Relaxed structures: Fm-3m LiF(100) on R-3m NaLuS2(0001)

10 cells of LiF(100) on 6 of NaLuS2(0001), with [001] along [1-210]; the film is strained by +1.3% and −2.6% in the plane and +0.7% along its normal. The learned potential PET-MAD placed the film on the substrate, for up to three pairs of terminations. DFT then relaxed up to 6 Å on each side of the interface, with the rest of the substrate held and the rest of the film rigid, and the same atoms of each slab alone.

The interface (90 F, 90 Li, 18 Lu, 18 Na and 36 S atoms), relaxed in r2SCAN+rVV10:
252
Lattice="-7.7297 0 0 -1.9324 -10.0411 0 0 0 50.4" pbc="T T F"
Na -7.755 -6.708 6.671
Na -1.958 -3.361 6.671
Na -3.891 -0.014 6.671
S -5.795 -7.807 8.04
S -7.727 -4.46 8.04
S -1.93 -1.113 8.04
S -1.94 -7.812 8.082
S -3.872 -4.465 8.082
S -5.805 -1.118 8.082
Lu -3.852 -8.919 9.539
Lu -5.784 -5.572 9.539
Lu -7.717 -2.224 9.539
Lu -7.754 -8.936 9.567
Lu -1.957 -5.589 9.567
Lu -3.889 -2.242 9.567
S -5.785 -10.032 11.035
S -7.718 -6.685 11.035
S -3.879 -6.701 11.041
S -5.811 -3.354 11.041
S -1.921 -3.338 11.035
S -0.014 -0.007 11.041
Na -5.797 -7.81 12.817
Na -1.932 -7.81 12.817
Na -7.73 -4.463 12.817
Na -3.865 -4.463 12.817
Na -5.797 -1.116 12.817
Na -1.932 -1.116 12.817
S -7.73 -8.925 14.608
S -3.865 -8.925 14.608
S -5.797 -5.578 14.608
S -1.932 -5.578 14.608
S -7.73 -2.231 14.608
S -3.865 -2.231 14.608
Lu -7.73 -6.694 16.086
Lu -3.865 -6.694 16.086
Lu -5.797 -3.347 16.086
Lu -1.932 -3.347 16.086
Lu -3.865 0 16.086
Lu 0 0 16.086
S -5.797 -7.81 17.564
S -1.932 -7.81 17.564
S -7.73 -4.463 17.564
S -3.865 -4.463 17.564
S -5.797 -1.116 17.564
S -1.932 -1.116 17.564
Na -7.73 -8.925 19.355
Na -3.865 -8.925 19.355
Na -5.797 -5.578 19.355
Na -1.932 -5.578 19.355
Na -7.73 -2.231 19.355
Na -3.865 -2.231 19.355
S -3.857 -6.684 21.145
S -7.732 -6.694 21.161
S -5.787 -3.34 21.153
S -1.933 -3.346 21.172
S -7.718 -0.005 21.153
S -3.863 -0.008 21.17
Lu -5.773 -7.797 22.624
Lu -1.952 -7.824 22.625
Lu -7.704 -4.45 22.629
Lu -3.883 -4.467 22.642
Lu -5.806 -1.129 22.648
Lu -1.905 -1.103 22.644
S -7.749 -8.934 24.102
S -3.846 -8.908 24.109
S -5.778 -5.569 24.113
S -1.951 -5.591 24.103
S -7.698 -2.228 24.132
S -3.862 -2.233 24.132
Na -5.774 -9.985 25.522
Na -7.738 -6.692 25.462
Na -1.9 -3.373 25.529
Li -6.682 -2.584 27.346
Li -2.799 -6.619 27.487
Li -4.749 -4.602 27.46
Li -0.863 -0.551 27.506
Li -8.596 -8.697 27.638
F -6.626 -8.63 27.572
F -8.535 -6.615 27.582
F -6.686 -4.618 27.649
F -2.769 -4.545 27.563
F -0.936 -2.611 27.572
F -2.86 -0.577 27.576
F -2.779 -8.612 27.672
Li -4.673 -8.54 27.717
F -4.707 -6.592 27.696
F -4.761 -2.59 27.698
F -6.67 -0.603 27.668
Li -6.57 -6.582 27.842
Li -8.571 -4.625 27.804
Li -2.88 -2.544 27.833
Li -4.806 -0.661 27.859
Li -2.78 -8.613 29.637
F -8.574 -8.621 29.657
Li -6.659 -8.62 29.704
F -4.734 -8.615 29.671
Li -8.602 -6.634 29.685
F -6.66 -6.615 29.699
Li -4.688 -6.576 29.674
F -2.772 -6.597 29.662
F -8.602 -4.603 29.679
Li -6.642 -4.553 29.662
F -4.725 -4.601 29.687
Li -2.817 -4.621 29.662
F -6.687 -2.593 29.708
Li -4.779 -2.638 29.68
F -2.806 -2.582 29.693
Li -0.853 -2.567 29.653
Li -6.702 -0.616 29.659
F -4.731 -0.581 29.708
Li -2.786 -0.561 29.704
F -0.888 -0.587 29.658
Li -8.596 -8.623 31.689
F -6.661 -8.616 31.69
Li -4.724 -8.61 31.691
F -2.794 -8.615 31.676
F -8.592 -6.613 31.686
Li -6.659 -6.601 31.695
F -4.723 -6.609 31.687
Li -2.791 -6.609 31.688
Li -8.596 -4.595 31.688
F -6.664 -4.602 31.692
Li -4.731 -4.601 31.697
F -2.797 -4.602 31.688
Li -6.671 -2.592 31.696
F -4.734 -2.594 31.695
Li -2.8 -2.595 31.692
F -0.873 -2.589 31.692
F -6.67 -0.58 31.688
Li -4.737 -0.591 31.697
F -2.799 -0.578 31.691
Li -0.868 -0.584 31.691
F -8.595 -8.617 33.694
Li -6.663 -8.617 33.694
F -4.73 -8.617 33.694
Li -2.798 -8.617 33.694
Li -8.595 -6.608 33.694
F -6.663 -6.608 33.694
Li -4.73 -6.608 33.694
F -2.798 -6.608 33.694
F -8.595 -4.6 33.694
Li -6.663 -4.6 33.694
F -4.73 -4.6 33.694
Li -2.798 -4.6 33.694
F -6.663 -2.592 33.694
Li -4.73 -2.592 33.694
F -2.798 -2.592 33.694
Li -0.865 -2.592 33.694
Li -6.663 -0.584 33.694
F -4.73 -0.584 33.694
Li -2.798 -0.584 33.694
F -0.865 -0.584 33.694
Li -8.595 -8.617 35.691
F -6.663 -8.617 35.691
Li -4.73 -8.617 35.691
F -2.798 -8.617 35.691
F -8.595 -6.608 35.691
Li -6.663 -6.608 35.691
F -4.73 -6.608 35.691
Li -2.798 -6.608 35.691
Li -8.595 -4.6 35.691
F -6.663 -4.6 35.691
Li -4.73 -4.6 35.691
F -2.798 -4.6 35.691
Li -6.663 -2.592 35.691
F -4.73 -2.592 35.691
Li -2.798 -2.592 35.691
F -0.865 -2.592 35.691
F -6.663 -0.584 35.691
Li -4.73 -0.584 35.691
F -2.798 -0.584 35.691
Li -0.865 -0.584 35.691
F -8.595 -8.617 37.689
Li -6.663 -8.617 37.689
F -4.73 -8.617 37.689
Li -2.798 -8.617 37.689
Li -8.595 -6.608 37.689
F -6.663 -6.608 37.689
Li -4.73 -6.608 37.689
F -2.798 -6.608 37.689
F -8.595 -4.6 37.689
Li -6.663 -4.6 37.689
F -4.73 -4.6 37.689
Li -2.798 -4.6 37.689
F -6.663 -2.592 37.689
Li -4.73 -2.592 37.689
F -2.798 -2.592 37.689
Li -0.865 -2.592 37.689
Li -6.663 -0.584 37.689
F -4.73 -0.584 37.689
Li -2.798 -0.584 37.689
F -0.865 -0.584 37.689
Li -8.595 -8.617 39.686
F -6.663 -8.617 39.686
Li -4.73 -8.617 39.686
F -2.798 -8.617 39.686
F -8.595 -6.608 39.686
Li -6.663 -6.608 39.686
F -4.73 -6.608 39.686
Li -2.798 -6.608 39.686
Li -8.595 -4.6 39.686
F -6.663 -4.6 39.686
Li -4.73 -4.6 39.686
F -2.798 -4.6 39.686
Li -6.663 -2.592 39.686
F -4.73 -2.592 39.686
Li -2.798 -2.592 39.686
F -0.865 -2.592 39.686
F -6.663 -0.584 39.686
Li -4.73 -0.584 39.686
F -2.798 -0.584 39.686
Li -0.865 -0.584 39.686
F -8.593 -8.617 41.687
Li -6.66 -8.615 41.696
F -4.728 -8.617 41.687
Li -2.795 -8.615 41.696
Li -8.592 -6.607 41.696
F -6.661 -6.609 41.687
Li -4.727 -6.607 41.696
F -2.796 -6.609 41.687
F -8.593 -4.601 41.687
Li -6.66 -4.598 41.696
F -4.728 -4.601 41.687
Li -2.795 -4.598 41.696
F -6.661 -2.592 41.687
Li -4.727 -2.59 41.696
F -2.796 -2.592 41.687
Li -0.863 -2.59 41.696
Li -6.66 -0.582 41.696
F -4.728 -0.584 41.687
Li -2.795 -0.582 41.696
F -0.864 -0.584 41.687
Li -8.592 -8.618 43.641
Li -4.727 -8.618 43.641
Li -6.66 -6.61 43.641
Li -2.795 -6.61 43.641
Li -8.592 -4.602 43.641
Li -4.727 -4.602 43.641
Li -6.66 -2.594 43.641
Li -2.795 -2.594 43.641
Li -4.727 -0.585 43.641
Li -0.863 -0.585 43.641
F -6.66 -8.617 43.723
F -2.795 -8.617 43.723
F -8.592 -6.608 43.723
F -4.727 -6.608 43.723
F -6.66 -4.6 43.723
F -2.795 -4.6 43.723
F -4.727 -2.592 43.723
F -0.862 -2.592 43.723
F -6.66 -0.584 43.723
F -2.795 -0.584 43.723

The strained slab of Fm-3m LiF(100) alone (90 F and 90 Li atoms), relaxed in r2SCAN+rVV10:
180
Lattice="-7.7297 0 0 -1.9324 -10.0411 0 0 0 30.24" pbc="T T F"
F -6.658 -8.614 7.105
F -2.792 -8.614 7.104
F -8.59 -6.606 7.104
F -4.725 -6.606 7.104
F -6.657 -4.598 7.105
F -2.793 -4.598 7.103
F -4.725 -2.589 7.104
F -0.86 -2.589 7.104
F -6.657 -0.581 7.104
F -2.793 -0.58 7.104
Li -8.589 -8.614 7.164
Li -4.725 -8.616 7.164
Li -6.657 -6.607 7.164
Li -2.792 -6.608 7.163
Li -8.59 -4.599 7.163
Li -4.724 -4.6 7.162
Li -6.657 -2.59 7.164
Li -2.792 -2.591 7.163
Li -4.725 -0.583 7.164
Li -0.86 -0.581 7.164
F -8.59 -8.614 9.127
Li -6.659 -8.614 9.115
F -4.726 -8.613 9.127
Li -2.793 -8.615 9.116
Li -8.591 -6.605 9.116
F -6.658 -6.605 9.126
Li -4.726 -6.606 9.115
F -2.793 -6.605 9.127
F -8.591 -4.597 9.126
Li -6.659 -4.599 9.113
F -4.725 -4.597 9.126
Li -2.793 -4.599 9.116
F -6.658 -2.589 9.126
Li -4.725 -2.592 9.112
F -2.793 -2.589 9.126
Li -0.861 -2.59 9.116
Li -6.658 -0.581 9.113
F -4.726 -0.581 9.126
Li -2.794 -0.583 9.115
F -0.861 -0.58 9.126
Li -8.591 -8.614 11.125
F -6.659 -8.613 11.125
Li -4.727 -8.613 11.125
F -2.794 -8.613 11.125
F -8.591 -6.605 11.125
Li -6.659 -6.605 11.126
F -4.726 -6.604 11.125
Li -2.795 -6.605 11.125
Li -8.591 -4.596 11.125
F -6.659 -4.596 11.125
Li -4.727 -4.597 11.127
F -2.794 -4.596 11.125
Li -6.659 -2.588 11.123
F -4.726 -2.588 11.125
Li -2.795 -2.589 11.124
F -0.862 -2.588 11.125
F -6.659 -0.58 11.125
Li -4.727 -0.582 11.124
F -2.794 -0.58 11.125
Li -0.862 -0.581 11.126
F -8.592 -8.612 13.125
Li -6.66 -8.612 13.125
F -4.728 -8.612 13.125
Li -2.795 -8.612 13.125
Li -8.592 -6.604 13.125
F -6.66 -6.604 13.125
Li -4.728 -6.604 13.125
F -2.795 -6.604 13.125
F -8.592 -4.596 13.125
Li -6.66 -4.596 13.125
F -4.728 -4.596 13.125
Li -2.795 -4.596 13.125
F -6.66 -2.588 13.125
Li -4.728 -2.588 13.125
F -2.795 -2.588 13.125
Li -0.863 -2.588 13.125
Li -6.66 -0.579 13.125
F -4.727 -0.579 13.125
Li -2.795 -0.579 13.125
F -0.863 -0.579 13.125
Li -8.592 -8.612 15.123
F -6.66 -8.612 15.123
Li -4.728 -8.612 15.123
F -2.795 -8.612 15.123
F -8.592 -6.604 15.123
Li -6.66 -6.604 15.123
F -4.728 -6.604 15.123
Li -2.795 -6.604 15.123
Li -8.592 -4.596 15.123
F -6.66 -4.596 15.123
Li -4.728 -4.596 15.123
F -2.795 -4.596 15.123
Li -6.66 -2.588 15.123
F -4.728 -2.588 15.123
Li -2.795 -2.588 15.123
F -0.863 -2.588 15.123
F -6.66 -0.579 15.123
Li -4.727 -0.579 15.123
F -2.795 -0.579 15.123
Li -0.863 -0.579 15.123
F -8.592 -8.612 17.12
Li -6.66 -8.612 17.12
F -4.728 -8.612 17.12
Li -2.795 -8.612 17.12
Li -8.592 -6.604 17.12
F -6.66 -6.604 17.12
Li -4.728 -6.604 17.12
F -2.795 -6.604 17.12
F -8.592 -4.596 17.12
Li -6.66 -4.596 17.12
F -4.728 -4.596 17.12
Li -2.795 -4.596 17.12
F -6.66 -2.588 17.12
Li -4.728 -2.588 17.12
F -2.795 -2.588 17.12
Li -0.863 -2.588 17.12
Li -6.66 -0.579 17.12
F -4.727 -0.579 17.12
Li -2.795 -0.579 17.12
F -0.863 -0.579 17.12
Li -8.592 -8.612 19.118
F -6.66 -8.612 19.118
Li -4.728 -8.612 19.118
F -2.795 -8.612 19.118
F -8.592 -6.604 19.118
Li -6.66 -6.604 19.118
F -4.728 -6.604 19.118
Li -2.795 -6.604 19.118
Li -8.592 -4.596 19.118
F -6.66 -4.596 19.118
Li -4.728 -4.596 19.118
F -2.795 -4.596 19.118
Li -6.66 -2.588 19.118
F -4.728 -2.588 19.118
Li -2.795 -2.588 19.118
F -0.863 -2.588 19.118
F -6.66 -0.579 19.118
Li -4.727 -0.579 19.118
F -2.795 -0.579 19.118
Li -0.863 -0.579 19.118
F -8.59 -8.613 21.118
Li -6.657 -8.61 21.127
F -4.726 -8.613 21.118
Li -2.792 -8.61 21.127
Li -8.589 -6.602 21.127
F -6.658 -6.604 21.118
Li -4.724 -6.602 21.127
F -2.793 -6.604 21.118
F -8.59 -4.596 21.118
Li -6.657 -4.594 21.127
F -4.726 -4.596 21.118
Li -2.792 -4.594 21.127
F -6.658 -2.588 21.118
Li -4.725 -2.586 21.127
F -2.793 -2.588 21.118
Li -0.86 -2.586 21.127
Li -6.657 -0.578 21.127
F -4.726 -0.58 21.118
Li -2.792 -0.578 21.127
F -0.861 -0.58 21.118
Li -8.589 -8.614 23.072
Li -4.724 -8.614 23.072
Li -6.657 -6.606 23.072
Li -2.792 -6.606 23.072
Li -8.589 -4.597 23.072
Li -4.724 -4.597 23.072
Li -6.657 -2.589 23.072
Li -2.792 -2.589 23.072
Li -4.725 -0.581 23.072
Li -0.86 -0.581 23.072
F -6.657 -8.612 23.154
F -2.792 -8.612 23.154
F -8.589 -6.604 23.154
F -4.724 -6.604 23.154
F -6.657 -4.596 23.154
F -2.792 -4.596 23.154
F -4.725 -2.587 23.154
F -0.86 -2.587 23.154
F -6.657 -0.579 23.154
F -2.792 -0.579 23.154
